Relaxed point defects in In2Sc4O9 (P-3c1)

Each is one defect in a periodic cell, named by the atoms that it adds and removes. Nearby atoms may have rearranged, and its site needn't be the most stable one. Unless it was free, the lattice is the bulk crystal's, which may come from another functional.

One interstitial Sc atom (In16O72Sc33, charge +2, atomic moments summing to 0.9 μB), relaxed in r2SCAN:
121
Lattice="10.7772 0 0 5.3886 9.3333 0 0 0 14.3528" pbc="T T T"
Sc 5.383 0.013 0.006
In 10.772 3.124 0.382
In 5.391 3.183 0.38
In 8.023 7.765 0.38
In 13.515 7.754 0.381
O 3.622 0.159 1.223
O 8.887 0.204 1.229
O 1.099 1.516 1.234
O 6.391 1.463 1.222
O 3.467 2.951 1.228
O 8.828 2.971 1.233
O 6.243 4.895 1.226
O 11.613 4.884 1.234
O 3.793 6.16 1.225
O 9.185 6.215 1.229
O 6.114 7.649 1.225
O 11.525 7.747 1.222
Sc 10.759 0.01 2.112
Sc 2.699 4.669 2.113
Sc 8.082 4.691 2.113
Sc 5.384 0.011 2.528
Sc 2.664 1.581 2.747
Sc 8.102 1.584 2.747
Sc 5.383 6.236 2.747
Sc 10.773 6.205 2.747
O 9.966 1.417 3.579
O 7.249 3.276 3.574
O 12.653 3.279 3.58
O 4.308 4.67 3.584
O 9.698 4.675 3.58
O 7.276 6.084 3.584
O 12.666 6.097 3.574
O 15.344 7.949 3.584
O 7.013 9.33 3.573
O 7.04 0.079 3.729
O 4.499 1.413 3.73
O 10.001 7.877 3.73
Sc 5.378 3.138 4.496
Sc 10.772 3.123 4.463
Sc 8.067 7.777 4.495
Sc 13.482 7.788 4.494
Sc 10.776 0.008 5.09
Sc 8.072 4.677 5.09
Sc 13.468 4.685 5.089
Sc 5.384 0.012 5.287
O 11.534 1.717 5.936
O 9.174 3.167 5.937
O 6.219 4.503 5.949
O 11.609 4.486 5.936
O 14.243 6.378 5.948
O 6.466 7.825 5.948
O 6.157 1.734 6.002
O 3.776 3.196 5.969
O 8.818 6.363 5.969
O 11.877 7.814 6.001
O 14.332 9.146 5.968
O 8.894 9.154 6.002
In 2.673 1.594 6.809
In 8.109 1.568 6.808
In 5.384 6.236 6.832
In 10.758 6.207 6.808
In 10.772 3.124 7.534
In 5.397 3.15 7.555
In 8.046 7.789 7.556
In 13.483 7.764 7.555
O 1.824 0.213 8.397
O 7.263 0.204 8.363
O 4.279 1.543 8.363
O 9.69 1.535 8.417
O 1.913 2.981 8.416
O 7.337 2.995 8.395
O 4.547 4.872 8.428
O 9.936 4.856 8.417
O 6.982 6.191 8.429
O 12.379 6.163 8.396
O 4.621 7.641 8.43
O 9.998 7.622 8.362
Sc 5.384 0.012 9.077
Sc 10.768 0.017 9.276
Sc 8.084 4.68 9.276
Sc 13.465 4.673 9.275
Sc 2.673 1.57 9.87
Sc 8.088 1.581 9.87
Sc 5.384 6.235 9.902
Sc 10.778 6.219 9.87
O 6.155 1.48 10.634
O 11.658 7.944 10.635
O 9.115 9.279 10.634
O 9.143 0.028 10.792
O 11.589 1.41 10.782
O 3.49 3.261 10.792
O 8.879 3.274 10.781
O 6.458 4.683 10.785
O 11.849 4.688 10.781
O 8.905 6.081 10.792
O 14.28 6.079 10.785
O 6.189 7.941 10.786
Sc 10.772 3.124 11.619
Sc 5.383 3.151 11.618
Sc 8.054 7.775 11.618
Sc 13.493 7.776 11.618
Sc 5.384 0.012 11.836
Sc 0.008 0.015 12.253
Sc 8.073 4.667 12.253
Sc 13.458 4.688 12.253
O 4.63 1.611 13.142
O 10.042 1.709 13.14
O 6.97 3.142 13.137
O 12.362 3.198 13.14
O 4.543 4.474 13.132
O 9.912 4.463 13.14
O 7.328 6.387 13.132
O 12.689 6.407 13.137
O 15.056 7.843 13.131
O 9.764 7.894 13.142
O 7.268 9.155 13.136
O 12.533 9.198 13.143
In 2.64 1.604 13.984
In 8.134 1.592 13.984
In 5.383 6.235 13.982
In 10.764 6.174 13.984

One interstitial In atom (In17O72Sc32, charge +3), loosely relaxed in r2SCAN:
121
Lattice="10.7772 0 0 5.3886 9.3333 0 0 0 14.3528" pbc="T T T"
In 5.383 0.014 0.005
In 10.772 3.124 0.392
In 5.387 3.202 0.383
In 13.532 7.747 0.384
In 8.009 7.754 0.384
O 3.64 0.132 1.249
O 8.873 0.209 1.224
O 1.105 1.513 1.235
O 6.357 1.464 1.249
O 3.468 2.936 1.224
O 8.822 2.967 1.235
O 6.251 4.905 1.218
O 11.612 4.89 1.236
O 3.798 6.149 1.218
O 9.198 6.225 1.224
O 6.102 7.651 1.217
O 11.54 7.776 1.247
Sc 10.755 0.008 2.11
Sc 2.703 4.666 2.111
Sc 8.083 4.696 2.11
Sc 5.384 0.012 2.616
Sc 5.384 6.235 2.745
Sc 2.654 1.585 2.756
Sc 8.111 1.59 2.756
Sc 10.775 6.194 2.756
O 9.966 1.416 3.578
O 7.251 3.279 3.57
O 12.654 3.278 3.578
O 4.309 4.663 3.576
O 9.698 4.674 3.579
O 7.283 6.089 3.576
O 12.668 6.095 3.571
O 15.337 7.951 3.576
O 7.011 9.328 3.569
O 7.026 0.092 3.755
O 4.494 1.394 3.756
O 10.021 7.883 3.755
Sc 5.381 3.144 4.498
Sc 10.773 3.123 4.469
Sc 8.062 7.777 4.498
Sc 13.485 7.782 4.498
Sc 10.774 0.008 5.09
Sc 8.074 4.679 5.09
Sc 13.47 4.682 5.09
Sc 5.384 0.013 5.369
O 11.528 1.717 5.937
O 9.178 3.172 5.938
O 6.218 4.503 5.942
O 11.612 4.481 5.938
O 14.244 6.378 5.943
O 6.467 7.823 5.943
O 6.163 1.742 6.013
O 3.78 3.195 5.967
O 8.817 6.365 5.966
O 11.881 7.806 6.015
O 14.331 9.143 5.966
O 8.885 9.155 6.015
In 2.665 1.602 6.806
In 8.121 1.572 6.805
In 5.384 6.235 6.826
In 10.755 6.195 6.805
In 10.773 3.124 7.539
In 5.402 3.162 7.558
In 8.036 7.785 7.559
In 13.492 7.755 7.559
O 7.271 0.203 8.349
O 4.275 1.552 8.349
O 9.995 7.615 8.349
O 1.827 0.214 8.399
O 9.691 1.536 8.422
O 1.913 2.98 8.423
O 7.339 2.992 8.397
O 4.544 4.876 8.427
O 9.939 4.855 8.423
O 6.98 6.186 8.427
O 12.376 6.163 8.397
O 4.628 7.641 8.428
Sc 5.384 0.012 8.994
Sc 10.772 0.016 9.275
Sc 8.083 4.678 9.275
Sc 13.464 4.676 9.275
Sc 2.671 1.575 9.866
Sc 8.094 1.581 9.865
Sc 5.385 6.234 9.896
Sc 10.776 6.214 9.866
O 6.136 1.474 10.61
O 11.663 7.964 10.609
O 9.132 9.265 10.609
O 9.146 0.03 10.794
O 0.82 1.406 10.789
O 3.489 3.262 10.795
O 8.874 3.269 10.788
O 6.459 4.683 10.786
O 11.848 4.695 10.788
O 8.906 6.079 10.795
O 14.28 6.08 10.787
O 6.189 7.941 10.787
Sc 10.772 3.124 11.62
Sc 5.381 3.164 11.609
Sc 8.046 7.767 11.609
Sc 13.504 7.773 11.609
Sc 5.386 0.012 11.75
Sc 0.013 0.017 12.254
Sc 8.074 4.662 12.254
Sc 13.454 4.692 12.254
O 4.615 1.584 13.117
O 10.054 1.708 13.147
O 6.959 3.133 13.141
O 12.358 3.21 13.146
O 4.544 4.469 13.129
O 9.906 4.454 13.148
O 7.334 6.39 13.13
O 12.688 6.423 13.141
O 15.051 7.845 13.13
O 9.798 7.894 13.116
O 7.283 9.149 13.14
O 12.516 9.228 13.116
In 2.623 1.61 13.98
In 8.148 1.604 13.981
In 5.384 6.234 13.972
In 10.769 6.157 13.981

One interstitial In atom (In17O72Sc32, charge +1), loosely relaxed in r2SCAN:
121
Lattice="10.7772 0 0 5.3886 9.3333 0 0 0 14.3528" pbc="T T T"
In 10.755 3.086 0.348
In 8.075 7.782 0.347
In 13.482 7.754 0.349
O 8.967 0.135 1.232
O 3.544 0.203 1.224
O 1.024 1.474 1.231
O 8.807 2.953 1.223
O 3.796 6.135 1.223
O 6.155 7.684 1.23
O 6.611 1.236 1.303
O 3.159 2.963 1.302
O 11.531 4.832 1.268
O 6.38 5.095 1.303
O 9.199 6.24 1.269
O 11.583 7.554 1.269
Sc 8.162 4.711 2.093
Sc 13.374 4.696 2.092
Sc 10.779 9.219 2.093
Sc 5.382 9.32 2.119
In 5.384 3.099 2.152
Sc 8.106 1.46 2.737
Sc 2.603 1.557 2.737
Sc 5.438 6.277 2.737
Sc 10.771 6.209 2.772
O 9.971 1.387 3.617
O 4.617 1.535 3.558
O 7.121 3.216 3.558
O 4.413 4.543 3.558
O 9.679 4.648 3.622
O 12.67 6.043 3.62
O 9.966 7.935 3.624
O 15.346 7.928 3.615
O 6.994 9.313 3.615
O 12.644 3.263 3.662
O 7.283 6.061 3.664
O 12.386 9.304 3.665
Sc 10.756 3.085 4.485
Sc 8.072 7.786 4.487
Sc 13.485 7.758 4.486
Sc 5.384 3.098 4.861
Sc 13.426 4.647 5.098
Sc 8.091 4.691 5.099
Sc 5.381 9.321 5.103
Sc 10.797 9.287 5.1
O 9.136 3.127 5.945
O 14.258 6.333 5.944
O 8.92 9.167 5.946
O 11.528 1.69 5.964
O 11.599 4.467 5.96
O 8.849 6.364 5.961
O 6.479 7.812 5.966
O 11.865 7.794 5.962
O 14.305 9.124 5.965
O 6.12 1.639 6.077
O 3.751 3.188 6.075
O 6.277 4.466 6.077
In 10.77 6.207 6.831
In 2.665 1.539 6.858
In 8.093 1.524 6.858
In 5.39 6.231 6.859
In 10.757 3.093 7.548
In 13.476 7.754 7.549
In 8.08 7.778 7.55
In 5.381 3.097 7.726
O 1.842 0.172 8.415
O 7.269 0.158 8.412
O 4.273 1.487 8.434
O 9.687 1.494 8.414
O 1.892 2.933 8.413
O 7.332 2.942 8.433
O 9.947 4.846 8.386
O 4.542 4.863 8.434
O 6.984 6.201 8.413
O 12.362 6.176 8.385
O 4.619 7.627 8.415
O 10.004 7.603 8.387
Sc 8.096 4.681 9.232
Sc 13.431 4.655 9.232
Sc 10.786 9.289 9.233
Sc 5.383 9.32 9.288
Sc 2.671 1.51 9.92
Sc 8.114 1.543 9.919
Sc 5.362 6.238 9.921
Sc 10.771 6.208 9.9
O 6.186 1.354 10.658
O 3.472 3.274 10.658
O 8.943 3.279 10.706
O 6.49 4.664 10.656
O 11.842 4.654 10.747
O 8.888 6.057 10.748
O 14.22 6.089 10.707
O 11.58 7.914 10.748
O 9.147 9.257 10.708
O 0.8 1.38 10.78
O 6.185 7.924 10.779
O 14.549 9.321 10.778
Sc 5.384 3.096 11.299
Sc 10.776 3.095 11.624
Sc 8.072 7.76 11.624
Sc 13.463 7.769 11.624
Sc 8.102 4.657 12.195
Sc 13.446 4.671 12.195
Sc 10.763 9.295 12.196
Sc 5.381 9.32 12.272
O 4.457 1.691 12.826
O 7.063 2.998 12.824
O 4.626 4.601 12.825
O 10.002 1.693 13.122
O 12.382 3.161 13.117
O 9.922 4.471 13.126
O 7.328 6.334 13.117
O 12.699 6.341 13.126
O 9.692 7.811 13.126
O 15.064 7.802 13.123
O 7.243 9.13 13.121
O 12.602 9.126 13.118
In 2.655 1.546 14.012
In 8.086 1.512 14.011
In 5.402 6.234 14.009
In 10.771 6.207 13.999
In 5.383 3.098 14.072

One interstitial In atom (In17O72Sc32, charge +2, atomic moments summing to 0.8 μB), loosely relaxed in r2SCAN:
121
Lattice="10.7772 0 0 5.3886 9.3333 0 0 0 14.3528" pbc="T T T"
In 5.384 0.012 0.002
In 10.773 3.122 0.392
In 5.388 3.2 0.386
In 13.531 7.749 0.387
In 8.011 7.753 0.388
O 8.886 0.211 1.235
O 1.101 1.512 1.243
O 3.461 2.946 1.233
O 8.824 2.974 1.242
O 6.253 4.908 1.227
O 11.617 4.886 1.242
O 3.798 6.144 1.226
O 9.195 6.21 1.234
O 6.095 7.652 1.224
O 3.611 0.138 1.274
O 6.378 1.486 1.274
O 11.55 7.747 1.275
Sc 10.758 0.01 2.114
Sc 2.701 4.667 2.113
Sc 8.081 4.693 2.115
Sc 5.385 0.012 2.627
Sc 5.383 6.235 2.743
Sc 2.654 1.581 2.754
Sc 8.107 1.592 2.753
Sc 10.779 6.196 2.754
O 1.62 0 3.59
O 9.966 1.42 3.59
O 7.256 3.278 3.591
O 12.652 3.276 3.59
O 4.311 4.667 3.589
O 9.701 4.674 3.591
O 7.278 6.088 3.589
O 12.666 6.091 3.588
O 15.341 7.948 3.589
O 7.038 0.091 3.759
O 4.49 1.404 3.76
O 10.013 7.874 3.759
Sc 5.383 3.142 4.501
Sc 10.773 3.122 4.473
Sc 8.062 7.779 4.5
Sc 13.484 7.781 4.499
Sc 10.775 0.009 5.091
Sc 8.075 4.679 5.091
Sc 13.468 4.682 5.091
Sc 5.384 0.012 5.346
O 11.528 1.716 5.945
O 9.177 3.174 5.946
O 6.22 4.503 5.949
O 11.614 4.481 5.946
O 14.243 6.377 5.947
O 6.466 7.825 5.948
O 6.162 1.738 6.015
O 3.78 3.196 5.971
O 8.818 6.365 5.971
O 11.879 7.808 6.014
O 14.331 9.143 5.97
O 8.889 9.156 6.016
In 2.668 1.599 6.807
In 8.119 1.571 6.806
In 5.384 6.237 6.823
In 10.757 6.199 6.806
In 10.773 3.123 7.543
In 5.401 3.158 7.557
In 8.038 7.787 7.557
In 13.49 7.758 7.556
O 7.268 0.202 8.349
O 9.994 7.619 8.349
O 1.826 0.215 8.395
O 4.278 1.55 8.35
O 9.691 1.533 8.417
O 1.914 2.981 8.417
O 7.339 2.993 8.393
O 4.543 4.877 8.419
O 9.937 4.856 8.417
O 6.981 6.184 8.419
O 12.377 6.163 8.394
O 4.628 7.642 8.42
Sc 5.384 0.013 9.015
Sc 10.771 0.015 9.274
Sc 8.083 4.678 9.274
Sc 13.465 4.676 9.274
Sc 2.672 1.576 9.866
Sc 8.094 1.579 9.865
Sc 5.385 6.236 9.891
Sc 10.774 6.216 9.865
O 6.142 1.482 10.607
O 11.666 7.956 10.605
O 9.121 9.267 10.606
O 9.148 0.025 10.774
O 0.815 1.411 10.776
O 3.491 3.267 10.776
O 8.879 3.269 10.776
O 6.456 4.684 10.774
O 11.846 4.692 10.776
O 8.9 6.08 10.774
O 14.282 6.082 10.775
O 6.19 7.938 10.775
Sc 10.773 3.124 11.623
Sc 5.379 3.162 11.611
Sc 8.049 7.766 11.612
Sc 13.503 7.778 11.611
Sc 5.384 0.013 11.743
Sc 0.01 0.016 12.251
Sc 8.074 4.664 12.25
Sc 13.456 4.692 12.251
O 4.604 1.614 13.09
O 10.061 1.706 13.139
O 6.962 3.147 13.131
O 12.358 3.215 13.139
O 4.539 4.472 13.123
O 9.902 4.451 13.139
O 7.333 6.384 13.123
O 12.695 6.412 13.131
O 15.056 7.846 13.122
O 9.777 7.87 13.089
O 7.269 9.147 13.131
O 12.547 9.221 13.09
In 2.624 1.609 13.977
In 8.146 1.604 13.977
In 5.384 6.234 13.972
In 10.77 6.16 13.978

O in place of one Sc atom (In16O73Sc31, charge +1), loosely relaxed in r2SCAN:
120
Lattice="10.7772 0 0 5.3886 9.3333 0 0 0 14.3528" pbc="T T T"
In 10.704 3.185 0.274
In 13.489 7.704 0.3
In 5.374 3.095 0.379
In 8.08 7.789 0.359
O 3.493 0.211 1.215
O 9.333 0.25 1.204
O 6.568 1.474 1.186
O 3.365 2.889 1.18
O 8.843 2.957 1.219
O 6.212 4.841 1.225
O 11.604 4.829 1.213
O 3.768 6.17 1.226
O 9.187 6.192 1.218
O 6.168 7.514 1.189
O 11.595 7.636 1.22
O 11.45 1.227 1.265
O 10.634 0.207 1.717
Sc 2.688 4.63 2.104
Sc 8.074 4.709 2.119
Sc 10.802 9.326 2.095
Sc 10.784 6.213 2.74
Sc 2.701 1.466 2.795
Sc 8.123 1.613 2.798
Sc 5.349 6.302 2.758
O 7.035 -0.001 3.533
O 12.632 3.219 3.537
O 4.601 1.401 3.553
O 7.264 3.281 3.57
O 4.294 4.642 3.555
O 9.686 4.684 3.589
O 12.65 6.027 3.589
O 7.272 6.069 3.581
O 9.999 7.94 3.568
O 1.748 0.014 3.73
O 4.528 7.814 3.732
O 9.852 1.502 3.77
Sc 5.377 3.125 4.447
Sc 10.782 3.135 4.496
Sc 8.105 7.766 4.485
Sc 13.454 7.764 4.48
Sc 5.397 9.321 4.91
Sc 5.403 0.005 5.084
Sc 2.7 4.659 5.083
Sc 8.076 4.677 5.101
O 6.181 1.711 5.918
O 3.781 3.121 5.92
O 6.203 4.493 5.927
O 11.536 1.705 5.959
O 9.165 3.197 5.994
O 11.634 4.489 5.967
O 14.2 6.331 5.99
O 8.866 6.351 5.972
O 6.497 7.826 5.96
O 11.852 7.824 5.964
O 8.979 9.131 5.989
O 14.308 9.127 5.956
In 2.68 1.53 6.802
In 8.111 1.547 6.798
In 5.38 6.25 6.8
In 10.79 6.221 6.847
In 5.39 3.11 7.511
In 10.796 3.101 7.54
In 8.085 7.77 7.539
In 13.475 7.791 7.537
O 1.872 0.178 8.429
O 7.246 0.193 8.416
O 4.308 1.523 8.413
O 9.692 1.519 8.421
O 1.942 2.964 8.418
O 7.314 2.964 8.399
O 4.558 4.846 8.411
O 9.965 4.846 8.436
O 6.99 6.18 8.407
O 12.389 6.202 8.443
O 4.619 7.629 8.425
O 10.008 7.627 8.443
Sc 8.085 4.666 9.241
Sc 5.39 0.008 9.264
Sc 2.706 4.667 9.263
Sc 5.395 9.332 9.263
Sc 2.702 1.557 9.886
Sc 8.085 1.557 9.879
Sc 5.399 6.223 9.884
Sc 10.784 6.226 9.912
O 3.79 0.024 10.796
O 9.162 0.004 10.776
O 0.816 1.399 10.776
O 6.221 1.401 10.787
O 3.491 3.256 10.795
O 8.882 3.275 10.756
O 6.47 4.675 10.757
O 11.862 4.657 10.776
O 3.52 6.048 10.785
O 8.887 6.091 10.759
O 6.193 7.939 10.784
O 11.604 7.94 10.787
Sc 5.397 3.125 11.601
Sc 10.761 3.108 11.569
Sc 8.087 7.796 11.615
Sc 13.499 7.759 11.59
Sc 10.77 0.009 12.249
Sc 8.081 4.709 12.215
Sc 10.82 9.32 12.241
Sc 13.452 4.649 12.252
O 4.706 1.702 13.133
O 9.976 1.731 13.104
O 6.969 3.228 13.115
O 4.523 4.455 13.141
O 9.946 4.511 13.078
O 7.322 6.39 13.11
O 12.688 6.365 13.095
O 15.083 7.808 13.143
O 9.687 7.854 13.135
O 12.353 3.101 13.173
O 12.698 9.146 13.185
O 7.232 9.175 13.15
In 2.788 1.542 13.904
In 8.04 1.648 13.908
In 5.398 6.176 13.976
In 10.767 6.248 13.993

O in place of one Sc atom (In16O73Sc31, charge -1), loosely relaxed in r2SCAN:
120
Lattice="10.7772 0 0 5.3886 9.3333 0 0 0 14.3528" pbc="T T T"
In 8.15 7.804 0.285
In 5.419 3.13 0.373
In 10.767 3.064 0.368
In 13.457 7.742 0.352
O 3.557 0.16 1.224
O 8.816 0.153 1.177
O 1.207 1.536 1.161
O 6.484 1.521 1.212
O 3.498 2.969 1.222
O 8.854 2.964 1.225
O 11.61 4.829 1.228
O 6.238 4.969 1.185
O 3.814 6.186 1.225
O 9.145 6.198 1.224
O 11.524 7.617 1.219
O 6.07 7.914 1.25
O 5.49 9.168 1.169
Sc 5.415 0.017 2.118
Sc 2.701 4.636 2.11
Sc 8.067 4.667 2.111
Sc 2.623 1.464 2.738
Sc 8.212 1.5 2.722
Sc 10.778 6.223 2.733
Sc 5.333 6.302 2.788
O 4.58 1.388 3.575
O 1.889 3.253 3.577
O 7.271 3.264 3.553
O 4.319 4.673 3.58
O 9.686 4.692 3.594
O 12.654 6.045 3.591
O 7.257 6.087 3.566
O 10 7.922 3.608
O 12.409 9.331 3.59
O 9.903 1.509 3.745
O 1.762 0.01 3.762
O 4.521 7.794 3.77
Sc 5.395 3.092 4.406
Sc 10.782 3.131 4.483
Sc 8.104 7.761 4.491
Sc 13.445 7.768 4.496
Sc 5.391 9.331 4.866
Sc 5.394 0.004 5.081
Sc 2.699 4.65 5.081
Sc 8.066 4.658 5.072
O 6.181 1.713 5.929
O 3.784 3.119 5.926
O 6.2 4.49 5.923
O 11.53 1.709 5.969
O 9.161 3.206 6.002
O 11.633 4.494 5.977
O 8.847 6.33 5.977
O 14.189 6.322 6.014
O 6.491 7.818 5.971
O 11.841 7.821 5.984
O 8.976 9.118 6.013
O 14.308 9.129 5.972
In 2.675 1.524 6.794
In 8.116 1.548 6.799
In 5.374 6.246 6.799
In 10.769 6.215 6.85
In 5.389 3.103 7.496
In 10.786 3.095 7.538
In 8.062 7.767 7.539
In 13.472 7.785 7.543
O 1.856 0.181 8.431
O 7.242 0.187 8.42
O 4.299 1.517 8.403
O 9.684 1.518 8.436
O 1.933 2.962 8.419
O 7.304 2.959 8.415
O 4.558 4.838 8.41
O 9.955 4.833 8.448
O 6.99 6.167 8.429
O 12.376 6.195 8.443
O 4.617 7.624 8.434
O 9.984 7.61 8.444
Sc 8.081 4.65 9.277
Sc 2.7 4.666 9.262
Sc 5.385 9.329 9.287
Sc 10.769 9.329 9.256
Sc 8.076 1.547 9.898
Sc 2.694 1.557 9.889
Sc 5.389 6.211 9.893
Sc 10.777 6.214 9.919
O 9.166 0.002 10.785
O 0.815 1.389 10.782
O 6.193 1.392 10.761
O 3.504 3.261 10.762
O 8.874 3.258 10.783
O 6.465 4.67 10.789
O 11.853 4.655 10.771
O 3.504 6.054 10.766
O 8.884 6.054 10.781
O 6.191 7.924 10.779
O 11.593 7.93 10.757
O 9.164 9.33 10.752
Sc 5.388 3.095 11.618
Sc 10.769 3.098 11.626
Sc 8.085 7.784 11.584
Sc 13.478 7.774 11.615
Sc 13.456 4.652 12.236
Sc 10.788 9.318 12.236
Sc 8.084 4.67 12.262
Sc 5.402 9.329 12.298
O 4.646 1.688 13.107
O 10.001 1.703 13.117
O 12.374 3.149 13.104
O 6.991 3.158 13.133
O 4.536 4.441 13.113
O 9.934 4.469 13.125
O 7.304 6.395 13.147
O 12.711 6.354 13.124
O 9.71 7.778 13.08
O 15.083 7.786 13.107
O 7.296 9.146 13.097
O 12.635 9.13 13.086
In 5.355 6.18 13.944
In 8.07 1.536 13.986
In 2.738 1.581 13.979
In 10.786 6.187 14.009

O in place of one Sc atom (In16O73Sc31, charge -3), loosely relaxed in r2SCAN:
120
Lattice="10.7772 0 0 5.3886 9.3333 0 0 0 14.3528" pbc="T T T"
In 5.39 3.125 0.333
In 8.067 7.8 0.325
In 13.461 7.779 0.321
In 10.772 3.124 0.374
O 3.534 0.197 1.184
O 8.906 0.186 1.153
O 1.081 1.516 1.197
O 6.462 1.512 1.176
O 3.461 2.974 1.162
O 8.837 2.977 1.192
O 6.226 4.863 1.168
O 11.622 4.871 1.191
O 3.771 6.188 1.174
O 9.162 6.202 1.156
O 6.142 7.65 1.17
O 11.534 7.657 1.177
Sc 5.381 0.01 2.077
Sc 10.737 0.019 2.095
Sc 2.698 4.649 2.106
Sc 8.097 4.698 2.098
Sc 2.659 1.592 2.738
Sc 8.111 1.565 2.731
Sc 5.382 6.228 2.689
Sc 10.756 6.195 2.728
O 9.855 1.188 3.514
O 2.085 3.294 3.519
O 9.578 4.845 3.513
O 7.223 6.096 3.527
O 4.588 1.42 3.557
O 7.258 3.268 3.565
O 4.359 4.706 3.561
O 12.651 6.082 3.569
O 4.573 7.872 3.575
O 9.953 7.952 3.553
O 7.009 9.323 3.566
O 12.377 9.321 3.555
Sc 5.375 3.159 4.429
Sc 8.054 7.734 4.408
Sc 13.484 7.774 4.432
Sc 5.375 0.014 5.032
Sc 10.762 0.071 5.018
Sc 8.215 4.594 5.034
Sc 13.308 4.598 5.044
O 11.513 1.913 5.783
O 6.484 7.715 5.848
O 6.242 4.467 5.912
O 8.865 6.376 5.934
O 14.199 6.355 5.922
O 11.859 7.873 5.945
O 8.917 9.161 5.946
O 14.289 9.153 5.937
O 6.12 1.69 5.952
O 3.77 3.166 5.957
O 9.001 3.211 6.166
O 11.698 4.621 6.162
In 5.363 6.2 6.724
O 0.799 0.753 6.802
In 8.047 1.538 6.84
In 10.768 6.302 6.841
In 2.788 1.561 6.886
In 10.722 3.201 7.406
In 5.402 3.154 7.494
In 8.047 7.748 7.469
In 13.493 7.777 7.494
O 7.251 0.176 8.421
O 4.331 1.566 8.446
O 1.883 2.909 8.409
O 4.51 4.878 8.372
O 6.97 6.148 8.374
O 4.658 7.673 8.357
O 9.993 7.661 8.413
O 9.652 1.625 8.469
O 7.239 2.96 8.49
O 9.934 4.902 8.464
O 12.396 6.257 8.48
O 2.048 0.008 8.69
Sc 10.823 0.083 9.146
Sc 13.437 4.657 9.226
Sc 5.391 0.011 9.28
Sc 8.071 4.668 9.253
Sc 5.376 6.258 9.847
Sc 2.7 1.548 9.938
Sc 8.092 1.576 9.907
Sc 10.767 6.236 9.901
O 3.504 3.297 10.745
O 14.271 6.076 10.729
O 14.559 9.331 10.718
O 3.814 0.038 10.818
O 6.205 1.409 10.778
O 11.575 1.421 10.752
O 8.875 3.29 10.785
O 6.448 4.704 10.754
O 11.846 4.67 10.752
O 8.875 6.09 10.759
O 6.166 7.931 10.761
O 11.575 7.953 10.765
Sc 5.392 3.131 11.597
Sc 10.765 3.124 11.622
Sc 8.067 7.807 11.584
Sc 13.472 7.791 11.583
Sc 10.761 0.002 12.2
Sc 8.074 4.697 12.242
Sc 13.471 4.681 12.226
Sc 5.389 0.018 12.265
O 4.611 1.729 13.092
O 10.007 1.713 13.094
O 6.992 3.165 13.088
O 12.375 3.168 13.096
O 4.55 4.499 13.078
O 9.934 4.494 13.103
O 7.301 6.399 13.08
O 12.686 6.381 13.073
O 9.678 7.825 13.089
O 15.064 7.818 13.071
O 7.239 9.176 13.073
O 12.653 9.163 13.077
In 2.686 1.569 13.989
In 8.081 1.57 13.986
In 5.381 6.236 13.976
In 10.769 6.238 13.987

O in place of one Sc atom (In16O73Sc31, charge -5), loosely relaxed in r2SCAN:
120
Lattice="10.7772 0 0 5.3886 9.3333 0 0 0 14.3528" pbc="T T T"
In 8.068 7.808 0.23
In 5.401 3.148 0.327
In 13.479 7.805 0.347
In 10.784 3.127 0.363
O 3.463 2.988 1.134
O 6.256 4.881 1.134
O 3.792 6.184 1.132
O 9.167 6.225 1.137
O 6.164 7.681 1.15
O 3.532 0.193 1.163
O 8.918 0.219 1.186
O 1.078 1.514 1.2
O 6.467 1.536 1.19
O 8.863 2.989 1.212
O 11.62 4.887 1.172
O 11.538 7.683 1.168
Sc 5.376 0.031 2.078
Sc 2.71 4.677 2.073
Sc 8.116 4.721 2.089
Sc 10.737 0.009 2.196
Sc 2.647 1.612 2.722
Sc 5.4 6.229 2.65
Sc 10.769 6.225 2.716
Sc 8.134 1.572 2.76
O 2.091 3.337 3.449
O 4.576 1.432 3.542
O 4.375 4.705 3.513
O 9.59 4.881 3.515
O 7.239 6.091 3.493
O 12.667 6.115 3.542
O 4.535 7.835 3.474
O 9.957 7.963 3.543
O 1.624 0.03 3.601
O 6.989 0.001 3.557
O 9.832 1.155 3.611
O 7.262 3.286 3.553
Sc 5.372 3.177 4.414
Sc 8.029 7.737 4.419
Sc 13.547 7.808 4.433
Sc 5.366 0.008 5.03
Sc 8.198 4.621 5.031
Sc 13.262 4.597 5.017
Sc 10.911 0.255 5.256
O 11.686 2.046 5.677
O 6.418 7.669 5.71
O 6.12 1.689 5.93
O 3.779 3.195 5.913
O 6.234 4.463 5.902
O 14.19 6.351 5.9
O 11.856 7.891 5.949
O 8.914 9.151 5.923
O 8.798 6.4 5.966
O 14.342 9.155 5.978
O 8.987 3.207 6.116
O 11.686 4.719 6.157
In 2.642 1.599 6.725
In 5.35 6.196 6.718
In 8.044 1.538 6.833
In 10.7 6.345 6.856
In 10.764 3.14 7.277
O 1.077 0.203 7.362
In 5.349 3.105 7.472
In 13.472 7.767 7.49
In 7.935 7.891 7.535
O 6.935 6.147 8.346
O 7.233 0.176 8.412
O 4.227 1.483 8.365
O 9.678 1.585 8.408
O 1.874 2.897 8.43
O 7.213 2.954 8.447
O 4.472 4.817 8.362
O 9.944 4.864 8.432
O 4.594 7.582 8.394
O 9.978 7.68 8.419
O 12.378 6.258 8.489
Sc 5.509 9.314 9.133
Sc 13.397 4.638 9.221
Sc 8.068 4.669 9.189
Sc 5.382 0.03 9.306
O 7.588 8.881 9.435
Sc 2.688 1.522 9.913
Sc 8.139 1.571 9.867
Sc 5.329 6.195 9.85
Sc 10.751 6.235 9.881
O 9.123 0.011 10.748
O 11.541 1.422 10.748
O 8.887 3.312 10.742
O 6.449 4.663 10.726
O 14.23 6.048 10.739
O 8.843 6.122 10.695
O 6.275 1.432 10.774
O 3.5 3.274 10.754
O 11.829 4.674 10.757
O 11.572 7.942 10.776
O 3.961 0.213 10.918
O 5.952 7.795 10.911
Sc 8.01 7.94 11.334
Sc 5.405 3.102 11.594
Sc 10.752 3.122 11.602
Sc 13.47 7.788 11.591
Sc 10.721 0.007 12.202
Sc 8.069 4.747 12.194
Sc 13.474 4.678 12.221
Sc 5.413 0.013 12.31
O 7.296 6.422 13.035
O 7.253 9.212 12.991
O 4.653 1.744 13.137
O 9.997 1.736 13.1
O 7.014 3.194 13.085
O 12.373 3.168 13.095
O 4.558 4.511 13.062
O 9.923 4.508 13.085
O 12.691 6.378 13.083
O 9.681 7.821 13.052
O 15.03 7.845 13.119
O 12.678 9.175 13.107
In 5.396 6.264 13.938
In 2.695 1.571 13.973
In 8.085 1.594 14.004
In 10.767 6.249 13.968
